Relaxed crystal structures

Fe2SeS (P-6m2), relaxed in r2SCAN:
{"group": "P-6m2", "cell": {"a": 3.703, "c": 5.576}, "sites": [["Fe", "2g", 0, 0, 0.2188], ["S", "1c", "1/3", "2/3", 0], ["Se", "1f", "2/3", "1/3", 0.5]]}

Mn2FeS3 (P6322), relaxed in r2SCAN:
{"group": "P6_322", "cell": {"a": 6.208, "c": 5.925}, "sites": [["Mn", "2b", 0, 0, 0.25], ["Fe", "2c", "1/3", "2/3", 0.25], ["Mn", "2d", "1/3", "2/3", 0.75], ["S", "6g", 0.3347, 0, 0]]}

Fe2TiS4 (I-42m), relaxed in r2SCAN:
{"group": "I-42m", "cell": {"a": 5.521, "c": 10.612}, "sites": [["Ti", "2a", 0, 0, 0], ["Fe", "4c", 0, 0.5, 0], ["S", "8i", 0.2473, 0.2473, 0.1165]]}

FeThS3 (Cmcm), relaxed in r2SCAN:
{"group": "Cmcm", "cell": {"a": 3.93, "b": 11.548, "c": 8.795}, "sites": [["Th", "4c", 0, 0.7572, 0.25], ["Fe", "4a", 0, 0, 0], ["S", "4c", 0, 0.0771, 0.25], ["S", "8f", 0, 0.3616, 0.0544]]}

MnFeS2 (Pmn21), relaxed in r2SCAN:
{"group": "Pmn2_1", "cell": {"a": 3.896, "b": 6.527, "c": 6.557}, "sites": [["Mn", "2a", 0, 0.9021, 0.159], ["Fe", "2a", 0, 0.5876, 0.819], ["S", "2a", 0, 0.5355, 0.1722], ["S", "2a", 0, 0.9446, 0.7973]]}

NaFeS2 (I-42d), relaxed in PBEsol:
{"group": "I-42d", "cell": {"a": 6.04, "c": 9.551}, "sites": [["Na", "4a", 0, 0, 0], ["Fe", "4b", 0, 0, 0.5], ["S", "8d", 0.3335, 0.25, 0.125]]}

Fe2GeS4 (Pmn21), relaxed in r2SCAN:
{"group": "Pmn2_1", "cell": {"a": 7.56, "b": 6.422, "c": 6.109}, "sites": [["Ge", "2a", 0, 0.8202, 0], ["Fe", "4b", 0.2439, 0.3317, -0.0046], ["S", "2a", 0, 0.8115, 0.3696], ["S", "2a", 0, 0.1514, 0.8774], ["S", "4b", 0.2502, 0.3256, 0.3748]]}
